FrRbLuInI6 (F-43m)

FrRbLuInI6 was modelled from Fr2YInI6 (Fm-3m; itself a constructed crystal) by replacing Y by Lu, then replacing 50% of the Fr by Rb in an ordered pattern.

r2SCAN: meta-GGA DFT (our DFT code), gave the structure
HSE06: hybrid DFT (VASP), at the r2SCAN geometry
PBEsol: plane-wave DFT (our DFT code), relaxed for itself

Computing times, on virtual CPUs of a shared AMD EPYC server
Method | k-points | One run
r2SCAN (our DFT code) | 3×3×3 | 46 s on 1 CPU
PBEsol (our DFT code) | 3×3×3 | 31 s on 1 CPU
r2SCAN+D4 (our DFT code) | 3×3×3 | 28 s on 1 CPU
HSE06 (VASP) | 2×2×2 | not given
DD-r2SCANH+SOC (our DFT code) | 2×2×2 | 2.7 min on 8 CPUs
One run is the wall time to compute the 10-atom cell from scratch, at fixed geometry with those k-points, plus any analysis of its bands, orbitals and charges, which differs between methods. One run of DD-r2SCANH+SOC (our DFT code) leaves out the run for its permittivity.

Spin-orbit coupling is left out of the properties listed below, though the crystal holds I. The formation energy's elemental references include the I2 molecule.

Property | Method and value
Band gap (eV) | r2SCAN gives 2.80, HSE06 gives 3.17, PBEsol gives 2.23
Formation energy (eV/atom) | r2SCAN gives −1.551, PBEsol gives −1.378
Volume per atom (Å³) | r2SCAN gives 49.37, PBEsol gives 46.99
Harmonic-mean electron mass (m_e) | r2SCAN gives 0.357, PBEsol gives 0.314

In r2SCAN the gap is direct; the valence edge is mainly I p and In s; the conduction edge is mainly In p and Lu d. HLE16 in the program VASP disagrees on the harmonic-mean electron mass, giving 0.539 m_e. The hybrid DD-r2SCANH+SOC in our DFT code disagrees on the band gap, giving 4.03 eV.

At 0 K, r2SCAN finds a vibration that is very soft or unstable.

data_FrRbLuInI6
_symmetry_space_group_name_H-M 'F-43m'
_symmetry_Int_Tables_number 216
_cell_length_a 12.546
_cell_length_b 12.546
_cell_length_c 12.546
_cell_angle_alpha 90
_cell_angle_beta 90
_cell_angle_gamma 90
loop_
_atom_site_label
_atom_site_fract_x
_atom_site_fract_y
_atom_site_fract_z
Lu1 0 0 0
In1 0 0 0.5
I1 0 0 0.2364
Rb1 0.25 0.25 0.75
Fr1 0.25 0.25 0.25